Relaxed structures from a DFT study of Rh on Si's site at the Frank partial of interstitial type in Si (Fd-3m)

They can include metastable forms and reference structures, such as a clean host or a free molecule. Learned potentials proposed many of the starting structures, and made any amorphous part.

The defect in the dipole's cell (RhSi623), relaxed in r2SCAN:
624
Lattice="20.0514 -20.3168 -0.0005 20.2121 20.3168 -0.0013 0 0 15.3992" pbc="T T T"
Si 25.358 -12.393 0.022
Si 18.642 -9.764 0.017
Si 14.125 -9.147 -0.001
Si 20.889 -9.02 0.039
Si 14.139 -6.76 0.04
Si 25.58 6.791 0.033
Si 18.803 9.018 0.039
Si 25.585 9.182 -0.002
Si 21.052 9.767 0.017
Si 14.334 12.4 0.023
Si 25.371 -10.049 0.061
Si 27.658 -9.522 0.105
Si 27.651 -7.14 0.123
Si 20.91 -6.672 0.081
Si 29.918 -6.558 0.135
Si 23.185 -5.995 0.103
Si 16.372 -5.892 0.067
Si 23.222 -3.628 0.145
Si 16.385 -3.514 0.119
Si 11.8 -2.81 0.119
Si 18.663 -2.736 0.131
Si 21.052 2.749 0.132
Rh 28.102 2.706 0.097
Si 23.335 3.521 0.124
Si 16.46 3.604 0.142
Si 23.348 5.905 0.066
Si 16.501 5.98 0.102
Si 9.778 6.561 0.133
Si 18.782 6.667 0.08
Si 12.044 7.141 0.121
Si 12.038 9.524 0.105
Si 14.324 10.055 0.061
Si 29.926 -4.161 0.183
Si 25.498 -2.943 0.176
Si 18.715 -0.364 0.195
Si 20.991 0.376 0.197
Si 14.171 2.896 0.169
Si 9.759 4.163 0.178
Si 25.487 -0.555 0.301
Si 14.177 0.475 0.281
Si 11.915 -0.293 0.425
Si 27.672 0.294 0.503
Si 8.296 -1.338 1.469
Si 31.338 1.377 1.46
Si 6.009 -1.134 1.594
Si 33.706 -1.103 1.648
Si 33.631 1.161 1.594
Si 19.736 -19.146 1.748
Si 35.819 -1.939 1.735
Si 5.952 1.128 1.656
Si 3.841 1.957 1.736
Si 37.8 1.98 1.729
Si 22.079 18.349 1.729
Si 19.931 19.159 1.746
Si 17.551 -15.994 1.832
Si 6.383 -4.765 1.837
Si 8.502 -3.634 1.837
Si 26.837 3.519 1.849
Si 31.096 3.688 1.761
Si 33.258 4.786 1.811
Si 22.127 16.007 1.832
Si 24.116 -16.059 1.869
Si 19.748 -15.205 1.852
Si 26.442 -13.251 1.947
Si 13.075 -13.201 1.857
Si 19.749 -12.874 1.895
Si 15.26 -12.231 1.883
Si 21.985 -12.148 1.919
Si 15.271 -9.872 1.922
Si 10.809 -9.567 1.885
Si 17.499 -9.019 1.946
Si 10.856 -7.189 1.885
Si 33.322 -4.729 1.899
Si 35.618 -4.242 1.868
Si 6.362 4.74 1.899
Si 26.75 5.991 1.927
Si 28.841 7.221 1.866
Si 22.201 9.026 1.944
Si 28.887 9.599 1.885
Si 24.428 9.886 1.92
Si 17.705 12.153 1.919
Si 24.432 12.244 1.884
Si 19.94 12.881 1.895
Si 26.612 13.225 1.862
Si 13.251 13.26 1.948
Si 19.932 15.213 1.852
Si 28.74 -10.441 2.034
Si 22.006 -9.813 1.962
Si 24.282 -9.189 1.989
Si 30.998 -7.494 2.045
Si 24.301 -6.828 2.026
Si 17.516 -6.657 1.989
Si 12.978 -6.027 1.969
Si 19.777 -5.885 2.01
Si 12.968 -3.592 2.035
Si 24.529 2.728 2.024
Si 19.927 5.891 2.007
Si 13.112 6.207 2.05
Si 22.191 6.663 1.983
Si 15.393 6.826 2.024
Si 8.696 7.495 2.044
Si 15.412 9.19 1.988
Si 17.688 9.817 1.961
Si 10.957 10.442 2.034
Si 26.583 -6.216 2.055
Si 26.614 -3.815 2.092
Si 19.81 -3.521 2.053
Si 22.096 -2.796 2.072
Si 15.229 -2.734 2.051
Si 22.119 -0.418 2.133
Si 17.574 0.422 2.127
Si 17.605 2.799 2.07
Si 10.795 3.157 2.138
Si 19.896 3.526 2.051
Si 13.075 3.8 2.085
Si 28.896 -3.179 2.156
Si 15.306 -0.339 2.178
Si 24.384 0.331 2.178
Si 28.775 -0.761 2.419
Si 10.878 0.719 2.425
Si 8.825 -0.069 3.332
Si 30.824 0.085 3.318
Si 5.03 -1.924 3.541
Si 34.629 1.942 3.535
Si 32.509 -1.576 3.571
Si 2.873 -1.158 3.644
Si 36.786 1.175 3.641
Si 7.152 1.597 3.575
Si 20.752 -18.342 3.677
Si 36.827 -1.14 3.658
Si 2.839 1.156 3.661
Si 34.476 4.235 3.728
Si 18.915 18.354 3.675
Si 20.826 -16 3.772
Si 23.044 -15.263 3.797
Si 16.442 -15.23 3.755
Si 16.425 -12.907 3.803
Si 23.076 -12.949 3.842
Si 18.639 -12.101 3.824
Si 11.954 -10.229 3.811
Si 14.114 -9.163 3.85
Si 9.707 -6.537 3.8
Si 5.178 -4.214 3.752
Si 9.727 -4.147 3.786
Si 32.242 -3.868 3.821
Si 7.445 3.882 3.821
Si 29.956 4.166 3.765
Si 29.982 6.561 3.785
Si 32.117 7.723 3.786
Si 25.592 9.16 3.837
Si 27.741 10.252 3.809
Si 21.052 12.108 3.824
Si 27.784 12.618 3.791
Si 23.264 12.918 3.804
Si 16.614 12.958 3.841
Si 23.223 15.241 3.763
Si 16.638 15.273 3.795
Si 18.855 16.011 3.772
Si 25.357 -12.394 3.873
Si 25.372 -10.051 3.912
Si 18.646 -9.76 3.867
Si 20.895 -9.012 3.89
Si 14.133 -6.771 3.891
Si 20.92 -6.661 3.931
Si 16.367 -5.898 3.917
Si 27.899 2.807 3.914
Si 23.353 3.517 3.948
Si 23.348 5.899 3.906
Si 18.783 6.666 3.929
Si 25.588 6.756 3.858
Si 18.803 9.018 3.889
Si 21.052 9.766 3.865
Si 14.324 10.055 3.911
Si 14.334 12.399 3.873
Si 27.658 -9.524 3.957
Si 27.653 -7.143 3.976
Si 29.921 -6.568 3.991
Si 23.199 -5.974 3.954
Si 29.932 -4.175 4.041
Si 23.242 -3.598 3.995
Si 16.382 -3.518 3.969
Si 25.528 -2.891 4.023
Si 11.799 -2.811 3.969
Si 18.659 -2.739 3.982
Si 18.71 -0.366 4.047
Si 20.985 0.374 4.047
Si 21.061 2.746 3.972
Si 14.171 2.895 4.02
Si 16.46 3.603 3.993
Si 9.76 4.163 4.028
Si 16.502 5.979 3.952
Si 9.778 6.561 3.984
Si 12.045 7.141 3.972
Si 12.039 9.523 3.956
Si 25.519 -0.469 4.133
Si 14.177 0.475 4.131
Si 11.915 -0.294 4.276
Si 27.786 0.289 4.279
Si 8.296 -1.339 5.319
Si 31.366 1.35 5.312
Si 6.008 -1.134 5.444
Si 33.655 1.153 5.442
Si 33.719 -1.111 5.496
Si 5.951 1.128 5.505
Si 19.735 -19.146 5.596
Si 35.83 -1.945 5.584
Si 3.84 1.957 5.587
Si 37.798 1.98 5.576
Si 22.078 18.349 5.578
Si 19.929 19.159 5.595
Si 24.115 -16.06 5.719
Si 17.546 -15.994 5.674
Si 19.745 -15.204 5.698
Si 13.076 -13.205 5.708
Si 19.751 -12.873 5.744
Si 15.26 -12.231 5.732
Si 10.808 -9.572 5.735
Si 10.856 -7.193 5.734
Si 6.382 -4.766 5.687
Si 33.325 -4.729 5.748
Si 35.621 -4.247 5.718
Si 8.501 -3.634 5.687
Si 31.179 3.652 5.668
Si 6.361 4.74 5.749
Si 33.297 4.784 5.677
Si 28.841 7.212 5.724
Si 28.887 9.593 5.733
Si 24.434 12.236 5.728
Si 19.94 12.88 5.745
Si 26.612 13.224 5.71
Si 19.932 15.212 5.701
Si 22.126 16.007 5.681
Si 26.442 -13.251 5.797
Si 21.986 -12.145 5.769
Si 15.272 -9.873 5.771
Si 22.009 -9.81 5.811
Si 24.285 -9.183 5.838
Si 17.5 -9.018 5.795
Si 17.518 -6.656 5.838
Si 12.977 -6.03 5.819
Si 26.725 6.036 5.805
Si 22.194 6.658 5.83
Si 22.203 9.022 5.791
Si 15.413 9.189 5.838
Si 17.689 9.816 5.811
Si 24.432 9.874 5.762
Si 17.705 12.152 5.769
Si 13.251 13.26 5.798
Si 28.741 -10.442 5.885
Si 31 -7.498 5.9
Si 24.306 -6.82 5.875
Si 26.587 -6.203 5.902
Si 19.78 -5.882 5.859
Si 26.622 -3.795 5.939
Si 12.967 -3.593 5.884
Si 19.813 -3.518 5.902
Si 22.101 -2.789 5.922
Si 15.228 -2.735 5.901
Si 24.478 2.744 5.899
Si 17.609 2.798 5.918
Si 19.903 3.526 5.897
Si 26.736 3.597 5.859
Si 13.077 3.8 5.936
Si 19.928 5.889 5.855
Si 13.113 6.207 5.9
Si 15.394 6.825 5.874
Si 8.696 7.495 5.894
Si 10.958 10.44 5.887
Si 28.9 -3.153 5.996
Si 22.128 -0.412 5.979
Si 15.305 -0.339 6.029
Si 24.395 0.347 6.032
Si 17.573 0.422 5.978
Si 10.796 3.156 5.988
Si 28.809 -0.716 6.284
Si 10.878 0.719 6.275
Si 8.824 -0.069 7.181
Si 30.856 0.087 7.186
Si 5.028 -1.923 7.39
Si 32.528 -1.58 7.423
Si 7.152 1.597 7.425
Si 34.637 1.94 7.39
Si 20.749 -18.342 7.526
Si 2.871 -1.157 7.493
Si 36.83 -1.142 7.509
Si 2.836 1.156 7.511
Si 36.793 1.172 7.492
Si 18.918 18.353 7.526
Si 20.823 -16 7.619
Si 23.042 -15.262 7.645
Si 16.461 -15.228 7.609
Si 9.707 -6.538 7.648
Si 5.177 -4.213 7.6
Si 9.727 -4.147 7.635
Si 29.965 4.167 7.623
Si 34.504 4.233 7.592
Si 29.986 6.56 7.642
Si 32.121 7.722 7.637
Si 27.784 12.617 7.639
Si 23.265 12.915 7.649
Si 23.223 15.238 7.61
Si 16.639 15.271 7.647
Si 18.856 16.01 7.622
Si 16.428 -12.906 7.652
Si 23.077 -12.948 7.69
Si 25.358 -12.392 7.722
Si 18.641 -12.099 7.673
Si 11.955 -10.23 7.661
Si 18.648 -9.758 7.716
Si 14.115 -9.163 7.699
Si 20.897 -9.009 7.739
Si 14.134 -6.771 7.74
Si 32.245 -3.869 7.671
Si 7.444 3.882 7.671
Si 25.573 6.778 7.732
Si 18.804 9.016 7.739
Si 25.585 9.173 7.696
Si 21.054 9.763 7.714
Si 27.741 10.251 7.658
Si 21.053 12.105 7.673
Si 14.335 12.4 7.723
Si 16.615 12.957 7.691
Si 25.373 -10.048 7.761
Si 27.659 -9.519 7.806
Si 27.654 -7.136 7.824
Si 20.922 -6.658 7.78
Si 29.919 -6.554 7.837
Si 23.201 -5.97 7.803
Si 16.369 -5.897 7.766
Si 23.245 -3.594 7.845
Si 16.383 -3.517 7.818
Si 11.799 -2.811 7.819
Si 18.662 -2.737 7.831
Si 21.051 2.749 7.833
Si 27.898 2.826 7.825
Si 23.331 3.527 7.825
Si 16.467 3.603 7.844
Si 23.338 5.907 7.765
Si 16.504 5.979 7.802
Si 9.779 6.56 7.834
Si 18.785 6.664 7.779
Si 12.045 7.14 7.822
Si 12.04 9.522 7.807
Si 14.324 10.055 7.761
Si 29.933 -4.155 7.888
Si 25.531 -2.885 7.874
Si 18.715 -0.365 7.895
Si 20.991 0.376 7.898
Si 14.176 2.895 7.87
Si 9.759 4.163 7.878
Si 25.52 -0.462 7.988
Si 14.177 0.475 7.981
Si 11.915 -0.294 8.125
Si 27.781 0.305 8.138
Si 8.295 -1.337 9.167
Si 31.376 1.357 9.177
Si 6.007 -1.134 9.293
Si 33.663 1.154 9.298
Si 19.735 -19.147 9.449
Si 35.833 -1.945 9.437
Si 33.724 -1.11 9.354
Si 5.95 1.128 9.355
Si 3.839 1.957 9.436
Si 37.799 1.979 9.43
Si 22.078 18.348 9.428
Si 19.929 19.158 9.447
Si 17.555 -15.995 9.53
Si 6.381 -4.763 9.534
Si 8.5 -3.632 9.535
Si 31.19 3.658 9.525
Si 33.306 4.788 9.528
Si 22.128 16.005 9.53
Si 24.114 -16.06 9.568
Si 19.751 -15.203 9.551
Si 26.442 -13.251 9.645
Si 13.081 -13.202 9.558
Si 19.753 -12.872 9.593
Si 15.264 -12.228 9.581
Si 21.988 -12.144 9.618
Si 15.274 -9.871 9.62
Si 10.809 -9.569 9.584
Si 17.502 -9.016 9.644
Si 10.856 -7.19 9.582
Si 33.324 -4.728 9.601
Si 35.621 -4.246 9.568
Si 6.36 4.74 9.598
Si 28.844 7.217 9.579
Si 22.201 9.024 9.645
Si 28.888 9.597 9.582
Si 24.426 9.887 9.617
Si 17.706 12.152 9.619
Si 24.43 12.245 9.58
Si 19.941 12.88 9.594
Si 26.61 13.229 9.556
Si 13.251 13.261 9.647
Si 19.933 15.212 9.551
Si 28.741 -10.441 9.733
Si 22.01 -9.808 9.661
Si 24.286 -9.181 9.687
Si 30.999 -7.492 9.746
Si 24.308 -6.818 9.724
Si 17.52 -6.654 9.687
Si 12.978 -6.029 9.667
Si 19.782 -5.88 9.708
Si 12.968 -3.592 9.733
Si 19.928 5.89 9.71
Si 26.726 6.048 9.669
Si 13.113 6.206 9.75
Si 22.192 6.661 9.691
Si 15.394 6.825 9.723
Si 8.696 7.496 9.743
Si 15.413 9.189 9.687
Si 17.69 9.816 9.661
Si 10.957 10.444 9.734
Si 26.588 -6.199 9.752
Si 26.623 -3.79 9.791
Si 19.815 -3.516 9.752
Si 28.901 -3.142 9.848
Si 22.103 -2.786 9.773
Si 15.229 -2.734 9.75
Si 22.131 -0.409 9.831
Si 17.577 0.423 9.828
Si 24.485 2.749 9.765
Si 17.614 2.799 9.775
Si 10.796 3.156 9.837
Si 19.909 3.527 9.762
Si 26.742 3.611 9.767
Si 13.076 3.8 9.784
Si 15.308 -0.338 9.878
Si 24.398 0.352 9.89
Si 28.804 -0.702 10.149
Si 10.877 0.719 10.124
Si 8.824 -0.069 11.03
Si 30.851 0.1 11.05
Si 5.03 -1.925 11.241
Si 32.52 -1.574 11.274
Si 2.873 -1.159 11.344
Si 36.789 1.173 11.346
Si 7.152 1.597 11.274
Si 34.633 1.942 11.25
Si 20.751 -18.343 11.377
Si 36.829 -1.141 11.363
Si 2.838 1.155 11.361
Si 34.503 4.236 11.447
Si 18.917 18.353 11.378
Si 20.826 -16 11.472
Si 23.044 -15.263 11.496
Si 16.461 -15.227 11.46
Si 16.431 -12.904 11.501
Si 23.077 -12.949 11.54
Si 18.643 -12.098 11.522
Si 11.958 -10.224 11.509
Si 14.118 -9.16 11.548
Si 9.707 -6.532 11.496
Si 5.179 -4.214 11.451
Si 9.727 -4.143 11.483
Si 32.241 -3.865 11.521
Si 7.444 3.882 11.52
Si 29.977 4.176 11.475
Si 29.991 6.571 11.496
Si 32.125 7.729 11.485
Si 25.584 9.185 11.546
Si 27.738 10.266 11.502
Si 21.052 12.108 11.523
Si 27.783 12.628 11.485
Si 23.264 12.919 11.502
Si 16.615 12.957 11.541
Si 23.223 15.241 11.462
Si 16.639 15.272 11.497
Si 18.856 16.01 11.472
Si 25.358 -12.393 11.571
Si 25.372 -10.049 11.609
Si 18.649 -9.757 11.565
Si 20.897 -9.009 11.588
Si 14.136 -6.768 11.589
Si 20.922 -6.658 11.63
Si 16.37 -5.895 11.615
Si 23.348 5.907 11.622
Si 18.783 6.666 11.63
Si 25.575 6.793 11.591
Si 18.803 9.018 11.589
Si 21.052 9.767 11.566
Si 14.324 10.055 11.61
Si 14.334 12.4 11.573
Si 27.659 -9.521 11.654
Si 27.653 -7.139 11.671
Si 29.918 -6.553 11.685
Si 23.201 -5.97 11.652
Si 29.927 -4.153 11.741
Si 23.246 -3.594 11.695
Si 16.384 -3.515 11.668
Si 25.531 -2.884 11.727
Si 11.8 -2.809 11.668
Si 18.663 -2.736 11.68
Si 18.718 -0.363 11.746
Si 21.075 2.751 11.696
Si 27.917 2.84 11.737
Si 14.172 2.895 11.719
Si 23.373 3.525 11.708
Si 16.46 3.604 11.692
Si 9.759 4.163 11.727
Si 16.502 5.98 11.652
Si 9.778 6.561 11.683
Si 12.044 7.141 11.671
Si 12.039 9.524 11.655
Si 25.521 -0.46 11.846
Si 20.997 0.378 11.752
Si 14.177 0.475 11.83
Si 11.916 -0.293 11.974
Si 27.778 0.312 12.011
Si 8.296 -1.338 13.018
Si 31.355 1.38 13.044
Si 6.008 -1.135 13.143
Si 33.712 -1.105 13.206
Si 5.951 1.128 13.205
Si 33.644 1.159 13.154
Si 19.736 -19.146 13.299
Si 35.824 -1.941 13.289
Si 3.84 1.957 13.286
Si 37.799 1.98 13.281
Si 22.079 18.348 13.279
Si 19.93 19.159 13.297
Si 24.115 -16.06 13.418
Si 17.552 -15.994 13.382
Si 19.748 -15.204 13.402
Si 13.087 -13.194 13.405
Si 19.75 -12.873 13.444
Si 15.268 -12.225 13.429
Si 10.812 -9.557 13.431
Si 10.858 -7.182 13.431
Si 6.383 -4.765 13.386
Si 33.322 -4.728 13.449
Si 35.619 -4.244 13.418
Si 8.502 -3.634 13.386
Si 31.168 3.695 13.401
Si 6.361 4.74 13.448
Si 33.302 4.796 13.38
Si 28.843 7.255 13.422
Si 28.888 9.623 13.424
Si 24.431 12.246 13.432
Si 19.94 12.881 13.445
Si 26.613 13.226 13.41
Si 19.932 15.213 13.401
Si 22.127 16.006 13.381
Si 26.442 -13.251 13.495
Si 21.986 -12.147 13.468
Si 15.275 -9.868 13.47
Si 22.007 -9.812 13.51
Si 24.283 -9.187 13.536
Si 17.502 -9.015 13.493
Si 17.52 -6.653 13.536
Si 12.98 -6.024 13.517
Si 26.744 6.057 13.513
Si 22.191 6.664 13.54
Si 22.201 9.027 13.495
Si 15.412 9.19 13.537
Si 17.688 9.817 13.511
Si 24.427 9.889 13.47
Si 17.705 12.153 13.469
Si 13.25 13.261 13.496
Si 28.74 -10.44 13.583
Si 30.998 -7.493 13.594
Si 24.303 -6.825 13.573
Si 26.585 -6.209 13.599
Si 19.781 -5.88 13.557
Si 26.618 -3.805 13.639
Si 12.969 -3.59 13.583
Si 19.816 -3.515 13.601
Si 22.104 -2.787 13.623
Si 15.23 -2.733 13.6
Si 17.606 2.799 13.619
Si 19.898 3.527 13.603
Si 13.075 3.8 13.634
Si 19.927 5.891 13.558
Si 13.112 6.207 13.599
Si 15.393 6.826 13.573
Si 8.696 7.496 13.592
Si 10.957 10.443 13.583
Si 28.893 -3.139 13.699
Si 22.141 -0.406 13.683
Si 15.307 -0.338 13.727
Si 17.575 0.423 13.676
Si 24.571 2.757 13.655
Si 10.794 3.157 13.686
Si 24.413 0.35 13.758
Si 26.886 3.642 13.762
Si 28.742 -0.701 14.042
Si 10.878 0.719 13.974
Si 8.825 -0.069 14.881
Si 30.814 0.09 14.893
Si 5.03 -1.924 15.091
Si 32.501 -1.576 15.122
Si 7.153 1.597 15.124
Si 34.631 1.944 15.097
Si 20.752 -18.342 15.227
Si 2.874 -1.158 15.194
Si 36.827 -1.14 15.211
Si 2.839 1.156 15.211
Si 36.788 1.174 15.195
Si 18.915 18.354 15.227
Si 20.826 -16 15.322
Si 23.045 -15.263 15.346
Si 16.455 -15.229 15.313
Si 9.709 -6.535 15.348
Si 5.179 -4.214 15.302
Si 9.728 -4.145 15.335
Si 34.494 4.237 15.297
Si 29.841 4.306 15.269
Si 30.027 6.642 15.327
Si 32.147 7.768 15.331
Si 27.786 12.621 15.341
Si 23.223 15.241 15.312
Si 16.637 15.274 15.346
Si 18.855 16.011 15.322
Si 16.425 -12.907 15.353
Si 23.076 -12.948 15.391
Si 18.638 -12.103 15.373
Si 11.968 -10.198 15.358
Si 32.241 -3.868 15.37
Si 7.444 3.882 15.37
Si 27.743 10.257 15.359
Si 21.052 12.108 15.374
Si 23.264 12.919 15.354
Si 16.614 12.958 15.391
